Relaxed point defects in InN (Fm-3m)

Each is one defect in a periodic cell, named by the atoms that it adds and removes. Nearby atoms may have rearranged, and its site needn't be the most stable one. Unless it was free, the lattice is the bulk crystal's, which may come from another functional.

One N vacancy (In27N26, charge -1), relaxed in r2SCAN+rVV10:
53
Lattice="-6.9627 0 6.9627 0 6.9627 6.9627 -6.9627 6.9627 0" pbc="T T T"
In -2.312 2.318 0.013
In -4.641 4.651 0.012
N -2.275 2.325 2.316
N -4.638 4.684 2.316
N -6.965 6.961 2.314
N -4.64 2.322 4.582
In -2.311 2.321 4.619
N -6.965 4.644 4.628
In -4.64 4.652 4.621
N -9.28 6.96 4.63
In -6.955 6.968 4.64
N -2.313 4.648 4.655
N -4.639 6.984 4.698
N -6.939 9.286 4.694
In -4.642 9.284 4.692
N -6.939 2.324 6.896
In -4.64 2.321 6.901
N -9.275 4.645 6.936
N -4.64 4.62 6.898
N -11.599 6.983 6.897
N -6.966 6.957 6.935
N -9.306 9.278 6.898
In -6.953 0.006 6.951
In -6.965 4.65 6.961
In -2.325 4.633 6.952
In -9.275 6.955 6.962
In -4.64 6.953 6.975
N -2.316 6.958 6.964
In -6.97 9.284 6.974
N -4.641 9.284 7.012
N -6.964 11.607 6.962
In -9.278 4.646 9.278
N -7.029 4.71 9.278
N -9.218 6.892 9.277
N -4.645 6.921 9.279
In -11.554 7.036 9.279
In -6.97 6.956 9.275
In -2.321 6.961 9.279
In -9.357 9.231 9.277
In -13.849 9.333 9.278
N -7.006 9.278 9.277
In -4.641 9.284 9.279
In -11.656 11.532 9.281
N -9.283 11.602 9.277
In -6.961 11.604 9.276
In -6.967 4.649 11.594
In -9.279 6.957 11.594
N -6.97 6.957 11.617
In -4.642 6.953 11.584
In -6.969 9.283 11.58
In -9.289 11.599 11.602
N -9.306 9.282 11.657
N -11.605 11.584 11.66

One In vacancy (In26N27, charge -3), loosely relaxed in r2SCAN+rVV10:
53
Lattice="-6.9627 0 6.9627 0 6.9627 6.9627 -6.9627 6.9627 0" pbc="T T T"
In -4.698 4.697 0.002
N -2.332 2.326 2.327
N -4.638 4.635 2.327
In -4.702 6.962 2.266
In -6.963 9.223 2.264
N -6.967 6.96 2.474
N -4.629 2.331 4.63
In -9.278 4.647 4.648
N -6.964 4.619 4.621
In -4.649 4.645 4.644
N -2.336 4.629 4.63
N -9.304 6.961 4.627
In -6.967 6.958 4.64
N -4.629 6.963 4.626
In -9.281 9.276 4.646
N -6.964 9.3 4.623
In -4.648 9.278 4.647
In -4.7 0.001 4.699
In -6.962 2.262 4.699
In -0.002 4.695 4.697
In -2.267 6.96 4.697
In -4.7 2.264 6.962
N -6.964 2.474 6.963
N -9.298 4.624 6.962
In -6.961 4.639 6.96
N -4.623 4.619 6.963
N -11.459 6.963 6.964
In -9.289 6.964 6.962
N -6.966 6.958 6.963
In -4.642 6.956 6.965
N -2.472 6.959 6.964
In -2.266 9.226 6.963
N -9.307 9.304 6.964
In -6.969 9.276 6.964
N -4.629 9.296 6.962
N -6.963 11.442 6.962
In -9.229 11.657 6.964
In -6.968 11.659 9.229
In -9.231 13.922 9.231
In -9.284 4.647 9.276
N -6.968 4.619 9.301
In -4.65 4.644 9.281
N -9.303 6.962 9.301
In -6.966 6.961 9.285
N -4.629 6.962 9.302
N -11.592 9.293 9.296
In -9.28 9.279 9.281
N -6.964 9.3 9.303
In -4.649 9.277 9.278
N -9.301 11.592 9.296
N -6.964 6.959 11.451
N -9.293 9.288 11.599
N -11.597 11.598 11.6

One interstitial N atom (In27N28, charge +1, atomic moments summing to 1.6 μB), loosely relaxed in r2SCAN+rVV10:
55
Lattice="-6.9627 0 6.9627 0 6.9627 6.9627 -6.9627 6.9627 0" pbc="T T T"
In -4.643 2.32 2.322
N -2.354 2.326 2.323
In -0.162 2.325 2.333
In -6.972 4.648 2.323
N -4.635 4.606 2.32
In -4.639 6.8 2.311
In -9.276 6.955 2.321
N -6.941 6.983 2.322
In -6.973 2.324 4.648
N -4.638 2.316 4.606
N -6.954 4.632 4.632
In -4.644 4.649 4.648
N -2.339 4.648 4.649
In -0.007 4.647 4.647
N -9.277 6.954 4.619
In -6.966 6.972 4.646
N -4.643 6.981 4.622
In -11.602 6.957 4.652
In -9.276 9.281 4.651
N -6.998 9.291 4.672
In -4.653 9.291 4.809
In -4.633 2.313 6.797
N -11.595 6.922 6.934
N -9.25 9.276 6.932
In -9.274 2.32 6.956
N -6.939 2.32 6.986
N -9.275 4.622 6.955
In -6.964 4.644 6.972
N -4.641 4.623 6.984
In -13.917 6.962 6.959
In -9.277 6.958 6.957
N -6.946 6.955 6.955
In -4.642 6.954 6.957
N -2.331 6.973 6.973
In -6.972 9.283 6.954
N -4.646 9.288 7.001
In -9.281 11.595 6.959
N -6.969 11.612 6.985
N -11.239 8.915 8.898
In -9.278 4.645 9.283
N -6.997 4.68 9.292
In -4.647 4.803 9.295
N -9.25 6.924 9.274
In -6.969 6.959 9.282
N -4.649 6.997 9.285
In -9.125 9.279 9.272
N -6.932 9.277 9.282
N -9.307 11.583 9.283
N -11.972 9.65 9.67
In -9.282 6.96 11.594
N -6.971 6.983 11.611
N -9.308 9.285 11.581
N -11.615 11.644 11.635
In -9.293 11.605 11.608
In -11.605 11.61 13.916

One interstitial N atom (In27N28, charge +3), loosely relaxed in r2SCAN+rVV10:
55
Lattice="-6.9627 0 6.9627 0 6.9627 6.9627 -6.9627 6.9627 0" pbc="T T T"
In -4.64 4.638 0.005
In -4.643 2.321 2.322
N -2.364 2.337 2.323
In -0.207 2.31 2.32
N -4.622 4.59 2.319
In -2.325 4.635 2.321
In -4.65 6.75 2.325
In -9.279 6.956 2.323
N -6.92 6.997 2.321
N -4.626 2.305 4.584
In -2.318 2.321 4.638
In -9.282 4.646 4.641
N -6.941 4.61 4.609
In -4.642 4.648 4.648
In -0.01 4.651 4.649
N -9.277 6.965 4.607
In -6.965 6.956 4.645
N -4.643 6.996 4.612
In -2.325 6.965 4.647
N -6.964 9.288 4.643
N -2.337 4.64 4.656
In -4.641 9.28 4.86
In -4.642 2.324 6.746
N -9.272 4.61 6.947
N -6.949 6.967 6.948
N -6.913 2.315 7.001
In -6.959 4.643 6.96
N -4.641 4.607 6.994
In -2.319 4.645 6.961
N -11.589 6.94 6.955
In -9.272 6.953 6.956
In -4.649 6.957 6.959
N -2.347 6.991 6.998
In -0.004 6.959 6.961
N -9.283 9.278 6.961
In -6.967 9.285 6.967
N -4.659 9.298 7.022
N -6.967 11.603 6.998
N -11.266 8.946 8.926
N -6.975 4.661 9.29
In -4.634 4.856 9.279
N -9.272 6.942 9.279
In -6.96 6.971 9.28
N -4.664 7.015 9.286
In -9.075 9.292 9.283
N -6.921 9.267 9.281
N -9.329 11.567 9.284
In -6.971 11.607 9.286
N -11.941 9.619 9.642
N -6.974 6.993 11.619
In -4.642 6.965 11.598
N -9.335 9.29 11.565
In -6.97 9.282 11.607
N -11.621 11.626 11.612
In -9.28 9.283 13.92

One interstitial N atom (In27N28, charge -1), loosely relaxed in r2SCAN+rVV10:
55
Lattice="-6.9627 0 6.9627 0 6.9627 6.9627 -6.9627 6.9627 0" pbc="T T T"
In -6.964 6.962 0.018
In -4.643 2.322 2.322
N -2.342 2.323 2.319
In -0.106 2.293 2.344
N -4.64 4.619 2.32
In -9.271 6.949 2.323
N -7.034 6.889 2.333
In -4.668 6.858 2.345
N -4.643 2.316 4.624
N -2.306 4.659 4.625
In -6.961 6.963 4.646
In -2.342 6.961 4.641
In -6.965 11.582 4.638
N -6.977 4.617 4.656
In -4.644 4.652 4.654
N -9.305 6.946 4.66
N -4.654 6.89 4.714
In -11.607 6.951 4.656
In -9.273 9.28 4.654
N -7.036 9.271 4.712
In -4.664 9.26 4.746
In -9.273 2.324 6.949
In -4.62 2.342 6.858
N -4.63 4.713 6.891
In -4.642 6.951 6.95
N -2.309 6.984 6.949
N -9.212 9.293 6.891
In -6.976 9.283 6.949
N -6.942 11.618 6.944
N -6.958 2.318 6.968
N -9.286 4.639 6.969
In -6.942 4.642 6.963
In -2.322 4.639 6.96
In -11.603 4.654 6.951
N -6.98 6.943 6.981
N -11.608 6.968 6.971
In -9.284 6.983 6.966
N -4.641 9.288 6.981
N -11.207 9.68 8.887
N -6.958 4.639 9.282
In -9.273 4.653 9.283
In -4.615 4.746 9.26
N -9.289 6.964 9.284
In -6.974 6.951 9.284
N -4.643 6.985 9.285
In -9.179 9.31 9.259
N -6.943 9.279 9.284
In -6.974 11.615 9.282
N -9.212 11.675 9.273
N -12.004 8.886 9.68
N -6.961 6.963 11.598
N -9.289 9.285 11.597
In -6.973 9.279 11.616
N -11.604 11.599 11.598
In -9.285 11.604 11.589

One interstitial N atom (In27N28, charge -3), loosely relaxed in r2SCAN+rVV10:
55
Lattice="-6.9627 0 6.9627 0 6.9627 6.9627 -6.9627 6.9627 0" pbc="T T T"
In -2.303 2.301 0.015
In -4.658 4.655 0.021
In -2.298 0.002 2.3
N -2.329 2.325 2.322
In -0.007 2.295 2.299
N -4.635 4.635 2.321
In -6.952 4.662 2.299
N -6.964 6.963 2.333
In -4.662 6.953 2.3
N -4.629 2.327 4.624
In -4.645 4.647 4.648
N -2.333 4.632 4.623
In -6.962 6.96 4.634
In -9.278 9.275 4.647
In -6.954 2.302 4.658
In -9.252 4.659 4.658
N -6.941 4.659 4.656
In -0.006 4.654 4.661
N -4.661 6.949 4.654
In -11.617 6.958 4.659
N -9.263 6.973 4.654
In -2.306 6.962 4.658
N -6.983 9.261 4.655
In -4.674 9.263 4.661
N -11.587 6.97 6.949
N -2.337 6.953 6.949
N -6.954 2.333 6.951
In -6.964 4.631 6.963
N -4.65 4.648 6.956
N -9.26 4.661 6.985
In -2.3 4.659 6.961
In -9.291 6.959 6.964
N -6.962 6.96 6.97
In -4.633 6.963 6.961
In -11.623 9.259 6.96
N -9.273 9.272 6.956
In -6.963 9.29 6.964
N -4.664 9.258 6.985
N -6.974 11.587 6.952
N -11.838 9.045 9.065
N -9.043 11.833 9.067
In -4.666 4.657 9.248
In -9.274 4.648 9.278
N -6.974 4.649 9.273
N -9.275 6.951 9.275
In -6.964 6.962 9.295
N -4.648 6.967 9.274
In -9.266 9.269 9.258
N -6.948 9.27 9.272
In -4.648 9.271 9.278
N -10.452 10.448 10.446
N -6.962 6.96 11.588
N -9.048 9.058 11.86
N -11.841 11.828 11.871
In -6.961 6.959 13.915

One interstitial N atom (In27N28, charge +2, atomic moments summing to 0.8 μB), loosely relaxed in r2SCAN+rVV10:
55
Lattice="-6.9627 0 6.9627 0 6.9627 6.9627 -6.9627 6.9627 0" pbc="T T T"
In -4.64 4.641 0.001
In -4.642 2.321 2.322
N -2.359 2.324 2.32
In -0.182 2.316 2.336
N -4.624 4.602 2.32
In -2.326 4.637 2.32
In -4.655 6.772 2.328
In -9.273 6.957 2.32
N -6.939 6.991 2.325
In -4.643 0.001 4.642
N -4.635 2.318 4.595
N -6.953 4.626 4.623
In -4.643 4.648 4.649
N -2.338 4.65 4.646
N -9.287 6.956 4.615
In -6.971 6.962 4.649
N -4.644 6.99 4.622
In -9.28 9.283 4.645
In -0.009 4.647 4.652
N -6.988 9.285 4.657
In -4.654 9.28 4.834
In -4.63 2.324 6.771
N -11.593 6.945 6.935
N -9.26 9.281 6.947
In -6.96 0.001 6.96
In -9.275 2.32 6.957
N -6.926 2.32 6.997
N -9.28 4.623 6.957
In -6.965 4.642 6.962
N -4.64 4.615 6.983
In -9.275 6.956 6.953
N -6.947 6.954 6.958
In -4.642 6.956 6.955
N -2.333 6.977 6.982
In -6.968 9.282 6.96
N -4.65 9.287 7.01
In -9.276 11.604 6.957
N -6.96 11.61 6.99
N -11.282 8.892 8.914
N -6.996 4.651 9.291
In -4.629 4.832 9.277
N -9.251 6.952 9.277
In -6.96 6.968 9.283
N -4.66 7.002 9.286
In -9.103 9.287 9.268
N -6.925 9.28 9.284
N -9.308 11.575 9.281
In -6.974 11.609 9.286
N -11.928 9.675 9.654
In -9.283 6.963 11.605
N -6.967 6.98 11.61
N -9.322 9.284 11.57
In -6.972 9.284 11.61
N -11.617 11.622 11.633
In -9.288 11.602 11.608

One interstitial In atom (In28N27, charge +3), relaxed in r2SCAN+rVV10:
55
Lattice="-6.9627 0 6.9627 0 6.9627 6.9627 -6.9627 6.9627 0" pbc="T T T"
In -2.308 2.307 0.019
In -4.654 4.653 0.017
In -6.963 6.961 0.002
In -2.311 0.016 2.312
In -4.625 2.34 2.337
N -2.317 2.32 2.32
In -0.007 2.31 2.311
In -6.952 4.648 2.31
N -4.642 4.638 2.319
In -2.335 4.62 2.336
In -4.65 6.94 2.309
N -6.964 6.959 2.336
N -4.642 2.319 4.638
In -2.336 2.339 4.619
N -6.904 4.624 4.632
In -4.623 4.617 4.618
N -2.315 4.636 4.637
N -4.627 6.885 4.633
N -9.292 7.028 4.636
In -6.963 6.958 4.606
N -7.015 9.294 4.634
In -4.653 0.023 4.653
In -6.948 2.307 4.651
In -0.014 4.65 4.651
In -2.308 6.937 4.651
In -8.99 4.938 4.93
In -4.932 8.967 4.939
In -4.649 2.31 6.942
N -4.636 4.632 6.894
In -2.311 4.647 6.943
N -6.958 6.959 6.948
N -9.282 9.284 6.895
N -6.96 2.325 6.97
N -9.284 4.638 7.02
In -6.958 4.604 6.965
N -11.599 6.965 6.971
In -9.316 6.964 6.965
In -4.605 6.956 6.966
N -2.328 6.957 6.971
In -6.967 9.316 6.967
N -4.641 9.288 7.023
N -6.968 11.597 6.972
In -4.908 4.925 8.993
In -9.022 9.009 9.002
N -11.637 9.221 9.215
N -9.253 11.651 9.222
N -7.008 4.642 9.284
N -9.273 6.9 9.283
In -6.964 6.963 9.319
N -4.649 7.026 9.285
N -6.916 9.279 9.285
In -10.46 10.444 10.488
N -6.966 6.964 11.608
N -9.217 9.199 11.671
N -11.683 11.699 11.675

One interstitial In atom (In28N27, charge +1, atomic moments summing to 1.7 μB), loosely relaxed in r2SCAN+rVV10:
55
Lattice="-6.9627 0 6.9627 0 6.9627 6.9627 -6.9627 6.9627 0" pbc="T T T"
In -2.313 2.314 0.036
In -4.644 4.645 0.034
In -6.961 6.96 0.012
In -2.303 0.032 2.327
N -2.312 2.315 2.339
In -0.027 2.303 2.326
N -4.641 4.64 2.335
In -6.93 4.654 2.323
In -4.656 6.922 2.322
N -6.963 6.957 2.33
In -4.619 2.344 2.36
In -2.341 4.615 2.357
In -2.331 2.332 4.642
In -4.619 4.617 4.635
In -6.96 6.957 4.624
In -6.96 2.315 4.659
N -4.64 2.306 4.66
N -6.919 4.635 4.662
N -2.306 4.641 4.659
N -4.639 6.917 4.661
In -11.602 6.954 4.658
N -9.27 6.988 4.671
In -2.316 6.956 4.659
N -6.983 9.272 4.668
In -6.954 11.6 4.658
In -9.085 4.817 4.875
In -4.817 9.078 4.894
N -6.979 2.326 6.936
In -6.997 4.608 6.934
N -4.634 4.63 6.853
In -9.306 6.936 6.946
N -11.599 6.95 6.94
In -4.61 6.993 6.935
N -2.331 6.969 6.941
N -9.264 9.27 6.878
In -6.939 9.306 6.948
N -6.953 11.598 6.947
N -9.27 4.658 7.035
N -6.946 6.948 6.99
In -11.614 9.264 6.971
N -4.658 9.269 7.045
In -9.266 11.612 6.977
In -5.021 5.031 8.921
In -8.947 8.942 8.993
N -11.802 9.069 9.204
N -9.086 11.803 9.231
N -7.078 4.643 9.305
N -9.278 6.851 9.301
In -6.973 6.971 9.331
N -4.644 7.086 9.313
N -6.859 9.276 9.306
In -10.494 10.471 10.164
N -6.971 6.967 11.604
N -9.318 9.307 11.723
N -11.608 11.604 11.741

One interstitial In atom (In28N27, charge +2, atomic moments summing to 0.8 μB), loosely relaxed in r2SCAN+rVV10:
55
Lattice="-6.9627 0 6.9627 0 6.9627 6.9627 -6.9627 6.9627 0" pbc="T T T"
In -2.309 2.308 0.007
In -4.653 4.651 0.008
In -6.962 6.961 0.003
In -2.312 0.013 2.312
In -4.624 2.34 2.335
N -2.316 2.316 2.313
In -0.005 2.311 2.311
In -6.954 4.646 2.31
N -4.643 4.642 2.313
In -2.336 4.619 2.335
In -4.649 6.943 2.31
N -6.964 6.959 2.337
N -4.648 2.31 4.639
In -2.337 2.341 4.62
N -6.89 4.631 4.637
In -4.621 4.615 4.619
N -2.309 4.646 4.639
N -4.63 6.873 4.635
N -9.29 7.04 4.637
In -6.963 6.958 4.606
N -7.032 9.287 4.638
In -4.654 0.021 4.654
In -6.951 2.307 4.652
In -0.009 4.651 4.653
In -2.307 6.94 4.652
In -8.987 4.941 4.923
In -4.937 8.967 4.93
In -4.65 2.31 6.948
N -4.638 4.64 6.893
In -2.31 4.646 6.949
N -6.959 6.958 6.948
N -9.281 9.278 6.896
N -6.962 2.32 6.971
N -9.272 4.649 7.026
In -6.957 4.602 6.965
N -11.6 6.965 6.974
In -9.318 6.965 6.966
In -4.605 6.956 6.966
N -2.326 6.957 6.974
In -6.968 9.317 6.967
N -4.653 9.274 7.029
N -6.967 11.601 6.973
In -4.908 4.921 9
In -9.024 9.011 9.009
N -11.654 9.208 9.204
N -9.231 11.664 9.215
N -7.016 4.648 9.283
N -9.272 6.896 9.279
In -6.964 6.963 9.32
N -4.651 7.03 9.281
N -6.911 9.272 9.282
In -10.46 10.445 10.492
N -6.965 6.962 11.608
N -9.194 9.178 11.673
N -11.697 11.723 11.684

N in place of one In atom (In26N28, charge +2), loosely relaxed in r2SCAN+rVV10:
54
Lattice="-6.9627 0 6.9627 0 6.9627 6.9627 -6.9627 6.9627 0" pbc="T T T"
N -6.979 6.969 1.636
N -2.179 2.263 2.279
N -4.651 4.651 2.3
N -9.144 6.949 4.532
N -4.774 6.972 4.528
In -9.28 4.638 4.645
N -6.952 4.583 4.578
In -4.637 4.649 4.633
N -2.341 4.632 4.624
In -9.279 9.282 4.649
N -4.646 2.305 4.653
In -6.96 6.968 4.72
N -6.964 9.279 4.691
In -4.643 9.289 4.661
N -6.972 1.652 6.944
N -11.377 6.926 6.931
N -2.555 6.934 6.925
In -11.459 9.267 6.949
N -9.135 4.516 6.954
N -4.764 4.552 6.955
In -6.954 4.725 6.963
In -9.232 6.968 6.958
N -6.967 6.986 6.982
In -4.699 6.957 6.957
In -2.45 9.247 6.957
N -9.271 9.321 6.975
In -6.965 9.287 6.957
N -4.657 9.321 6.979
N -6.964 11.462 6.982
In -9.198 11.673 6.957
In -4.726 11.667 6.961
N -13.889 7.662 7.641
N -11.725 9.253 9.232
In -6.962 11.49 9.225
In -9.278 4.658 9.277
N -6.973 4.69 9.269
In -4.643 4.661 9.286
In -11.462 6.958 9.251
N -9.267 6.976 9.312
In -6.963 6.96 9.283
N -4.653 6.985 9.319
In -2.45 6.955 9.252
In -9.269 9.28 9.276
N -6.958 9.26 9.257
In -4.661 9.278 9.275
N -9.28 11.611 9.271
In -13.922 9.525 9.526
N -6.96 6.981 11.459
In -6.96 9.228 11.487
N -9.272 9.269 11.6
N -11.591 11.592 11.591
In -6.962 4.778 11.739
In -9.195 6.963 11.663
In -4.723 6.963 11.669

N in place of one In atom (In26N28, charge -2), loosely relaxed in r2SCAN+rVV10:
54
Lattice="-6.9627 0 6.9627 0 6.9627 6.9627 -6.9627 6.9627 0" pbc="T T T"
In -0.016 2.235 2.249
N -2.343 2.315 2.32
N -4.699 4.626 2.321
In -2.353 4.621 2.293
In -4.722 6.95 2.266
In -6.993 4.68 2.356
In -9.229 6.939 2.394
N -6.94 6.972 2.597
N -4.637 2.311 4.639
In -2.336 2.304 4.641
In -4.673 4.627 4.628
N -2.367 4.624 4.593
In -4.656 9.273 4.645
N -6.99 4.6 4.653
N -9.32 6.953 4.654
In -6.969 6.956 4.707
N -4.596 6.96 4.67
N -6.971 9.356 4.708
N -7.155 12.119 6.755
In -4.664 6.951 6.937
In -4.754 2.211 6.963
N -6.97 2.48 6.958
N -9.317 4.612 6.965
In -6.986 4.625 6.96
N -4.645 4.649 6.951
In -9.305 6.942 6.966
N -6.979 6.949 6.962
N -11.452 6.961 6.971
In -2.26 9.212 6.958
N -9.278 9.277 6.975
In -6.981 9.267 6.989
N -4.64 9.3 6.962
In -9.375 11.506 6.958
In -4.719 11.671 6.961
N -7.413 13.447 6.986
N -1.791 6.735 7.161
In -6.974 6.959 9.219
N -4.572 6.957 9.204
N -6.97 4.609 9.27
In -4.656 4.627 9.282
N -9.326 6.932 9.28
N -11.614 9.287 9.286
In -9.301 9.252 9.297
N -6.97 9.333 9.269
In -4.656 9.272 9.279
N -9.295 11.564 9.321
N -6.951 6.98 11.335
In -6.987 4.691 11.525
In -9.245 6.934 11.587
N -9.302 9.236 11.596
N -11.604 11.587 11.599
In -9.303 11.579 11.631
In -6.978 9.206 11.663
In -11.688 13.911 11.679

N in place of one In atom (In26N28, charge -4), loosely relaxed in r2SCAN+rVV10:
54
Lattice="-6.9627 0 6.9627 0 6.9627 6.9627 -6.9627 6.9627 0" pbc="T T T"
N -2.312 2.321 2.324
N -4.603 4.612 2.328
In -4.692 6.95 2.268
In -6.957 9.192 2.26
In -9.21 6.921 2.417
N -6.888 6.949 2.533
N -4.607 2.307 4.636
In -9.252 4.623 4.643
N -6.922 4.607 4.639
In -4.625 4.639 4.634
N -2.313 4.616 4.63
N -4.636 6.954 4.581
In -9.256 9.275 4.634
N -6.947 9.303 4.616
In -6.912 6.947 4.664
In -11.653 6.953 4.701
N -9.279 6.957 4.654
In -6.955 11.659 4.73
N -2.57 7.311 6.599
In -9.234 2.408 6.943
In -4.65 6.966 6.94
N -6.936 2.479 6.96
In -6.907 4.639 6.967
N -4.585 4.628 6.96
N -9.271 4.65 6.963
N -11.446 6.95 6.967
N -6.95 6.943 6.959
In -9.271 6.953 6.963
In -11.658 9.212 6.96
In -6.915 9.243 6.963
N -9.279 9.255 6.962
N -4.646 9.317 6.953
N -6.879 11.373 6.968
In -9.216 11.485 6.989
In -4.688 11.642 6.964
N -1.773 6.521 7.379
In -6.959 11.668 9.2
In -9.248 4.626 9.288
N -6.941 4.623 9.295
N -9.265 6.949 9.267
In -6.912 6.944 9.279
N -4.597 6.944 9.261
N -11.594 9.284 9.274
In -9.256 9.27 9.294
N -6.92 9.273 9.302
In -4.629 9.27 9.266
In -11.575 11.592 9.287
N -9.272 11.497 9.382
N -6.926 6.958 11.445
In -9.235 6.969 11.503
N -9.284 9.336 11.546
In -11.595 9.277 11.605
N -11.6 11.605 11.598
In -6.962 9.221 11.651

N in place of one In atom (In26N28, charge +1, atomic moments summing to 0.7 μB), loosely relaxed in r2SCAN+rVV10:
54
Lattice="-6.9627 0 6.9627 0 6.9627 6.9627 -6.9627 6.9627 0" pbc="T T T"
N -6.967 7.115 1.758
N -2.294 2.296 2.305
N -4.666 4.664 2.293
In -0.008 2.472 2.471
N -9.152 6.954 4.533
N -4.774 6.973 4.531
In -9.268 4.636 4.64
N -6.956 4.606 4.602
In -4.655 4.647 4.632
N -2.358 4.638 4.628
In -9.281 9.283 4.646
N -6.965 9.278 4.643
N -4.659 2.302 4.664
In -6.964 6.973 4.703
In -4.647 9.286 4.651
N -11.359 6.917 6.922
N -2.56 6.931 6.922
In -9.202 11.665 6.95
N -9.144 4.516 6.955
N -4.764 4.554 6.958
In -6.958 4.708 6.968
In -9.224 6.962 6.953
N -6.963 6.989 6.985
In -4.697 6.955 6.956
In -2.424 9.236 6.961
In -11.492 9.255 6.957
N -9.277 9.308 6.963
In -6.966 9.287 6.963
N -4.654 9.314 6.963
N -6.969 11.451 6.952
In -4.728 11.66 6.953
N -6.946 1.773 7.092
N -13.849 7.535 7.519
In -11.494 6.961 9.242
In -2.424 6.964 9.239
In -6.962 11.563 9.207
In -9.281 4.65 9.276
N -6.968 4.643 9.269
In -4.646 4.655 9.283
N -9.272 6.961 9.303
In -6.961 6.967 9.286
N -4.649 6.97 9.31
N -11.627 9.276 9.258
In -9.255 9.282 9.282
N -6.959 9.292 9.289
In -4.668 9.283 9.277
N -9.268 11.622 9.267
N -6.961 6.954 11.448
In -6.959 9.211 11.561
N -9.261 9.262 11.613
N -11.577 11.594 11.595
In -6.964 4.744 11.703
In -9.195 6.955 11.658
In -4.724 6.956 11.659

N in place of one In atom (In26N28, charge -1, atomic moments summing to 0.7 μB), loosely relaxed in r2SCAN+rVV10:
54
Lattice="-6.9627 0 6.9627 0 6.9627 6.9627 -6.9627 6.9627 0" pbc="T T T"
In -0.006 2.247 2.254
N -2.33 2.288 2.302
N -4.673 4.637 2.302
In -2.341 4.624 2.302
In -6.992 4.697 2.344
In -9.229 6.931 2.347
In -4.717 6.956 2.253
N -6.937 6.989 2.587
N -4.643 2.317 4.628
In -2.336 2.297 4.628
N -6.973 4.593 4.63
In -4.665 4.627 4.628
N -2.356 4.608 4.601
N -9.329 6.949 4.635
In -4.65 9.275 4.65
In -6.978 6.945 4.695
N -4.577 6.957 4.748
N -6.97 9.352 4.74
In -4.751 2.216 6.963
In -9.2 2.28 6.96
N -6.957 2.483 6.963
N -9.315 4.61 6.963
In -6.983 4.62 6.96
In -11.647 4.726 6.964
N -4.639 4.655 6.963
N -0.466 6.505 6.965
N -1.856 6.753 6.96
In -9.309 6.942 6.964
N -7.006 6.917 6.963
In -4.717 6.935 6.962
N -11.451 6.973 6.962
In -6.989 9.205 6.964
N -9.264 9.282 6.963
N -4.64 9.291 6.964
In -9.385 11.5 6.964
N -7.171 12.072 6.964
In -6.978 6.948 9.23
N -4.577 6.955 9.179
N -6.969 9.353 9.185
N -6.975 4.594 9.293
N -9.329 6.951 9.294
N -11.604 9.278 9.299
In -9.296 9.261 9.297
In -4.652 9.276 9.278
In -11.627 11.588 9.297
N -9.318 11.572 9.325
N -6.936 6.988 11.339
In -6.994 4.697 11.581
In -9.23 6.933 11.58
N -9.292 9.251 11.622
N -11.635 11.6 11.624
In -9.301 11.584 11.624
In -4.716 6.958 11.671
In -6.97 9.209 11.672

N in place of one In atom (In26N28, charge -3, atomic moments summing to 0.7 μB), loosely relaxed in r2SCAN+rVV10:
54
Lattice="-6.9627 0 6.9627 0 6.9627 6.9627 -6.9627 6.9627 0" pbc="T T T"
In -4.687 4.688 0.002
N -2.31 2.311 2.327
N -4.599 4.614 2.325
In -4.695 6.95 2.263
In -6.947 9.207 2.267
In -9.214 6.945 2.468
N -6.895 6.956 2.526
N -4.605 2.305 4.638
In -9.253 4.621 4.639
N -6.927 4.61 4.634
In -4.633 4.632 4.631
N -2.313 4.62 4.636
N -4.626 6.948 4.629
In -9.256 9.272 4.636
N -6.949 9.298 4.625
N -9.285 6.95 4.668
In -6.911 6.948 4.667
In -11.659 6.951 4.712
In -6.948 11.655 4.716
N -2.452 7.336 6.583
In -4.644 6.97 6.931
In -9.224 2.442 6.958
N -6.93 2.489 6.961
N -9.29 4.65 6.964
In -6.902 4.648 6.964
N -4.574 4.667 6.957
N -6.963 6.94 6.964
N -11.448 6.952 6.968
In -9.271 6.951 6.967
In -11.666 9.2 6.962
N -9.279 9.247 6.963
In -6.914 9.249 6.963
N -4.638 9.259 6.953
In -9.234 11.433 6.963
N -6.878 11.397 6.964
N -1.887 6.483 7.406
N -4.571 6.944 9.229
In -6.962 11.665 9.205
In -9.249 4.628 9.287
N -6.942 4.623 9.296
N -9.284 6.948 9.265
In -6.908 6.948 9.267
N -11.589 9.283 9.274
In -9.256 9.272 9.295
N -6.927 9.274 9.296
In -4.632 9.27 9.271
In -11.574 11.595 9.284
N -9.273 11.517 9.361
N -6.924 6.959 11.431
In -9.236 6.957 11.472
N -9.286 9.324 11.55
In -11.593 9.279 11.601
N -11.59 11.605 11.599
In -6.963 9.22 11.652

In in place of one N atom (In28N26, charge +2), relaxed in r2SCAN+rVV10:
54
Lattice="-6.9627 0 6.9627 0 6.9627 6.9627 -6.9627 6.9627 0" pbc="T T T"
N -2.379 2.317 2.312
In -0.261 2.374 2.31
N -4.648 4.582 2.311
In -4.589 6.703 2.31
N -6.963 6.971 2.311
N -4.65 2.311 4.527
N -6.967 4.626 4.612
In -4.652 4.647 4.635
N -2.336 4.624 4.645
In -0.014 4.639 4.638
In -2.326 6.946 4.638
N -9.296 6.959 4.613
In -6.966 6.956 4.633
In -9.281 9.272 4.633
N -4.649 6.974 4.672
N -6.947 9.277 4.665
In -4.651 9.275 4.938
In -4.65 2.312 6.648
N -6.947 2.314 6.918
N -9.298 4.624 6.94
In -6.976 4.64 6.947
N -4.652 4.612 6.914
In -9.287 6.945 6.946
N -11.611 6.973 6.913
N -6.965 6.96 6.939
N -9.317 9.271 6.919
In -2.333 4.63 6.952
In -4.649 6.938 6.951
N -2.334 6.959 6.973
In -0.004 6.956 6.952
In -6.983 9.275 6.952
In -2.319 9.272 6.953
N -6.968 11.588 6.972
N -4.652 9.274 7.059
In -9.276 4.648 9.274
N -7.03 4.69 9.274
In -4.712 4.878 9.274
N -9.235 6.894 9.273
In -6.989 6.936 9.273
N -4.654 7.001 9.275
In -9.043 9.212 9.273
In -11.616 9.272 9.276
N -6.924 9.267 9.273
In -4.651 9.273 9.274
N -9.301 11.575 9.274
In -6.977 11.6 9.274
In -9.288 13.909 9.274
N -6.967 6.96 11.607
N -9.318 9.271 11.628
In -6.983 9.275 11.594
N -11.615 11.575 11.634
In -9.296 11.593 11.596
In -11.612 13.901 11.597
In -11.615 11.609 13.913
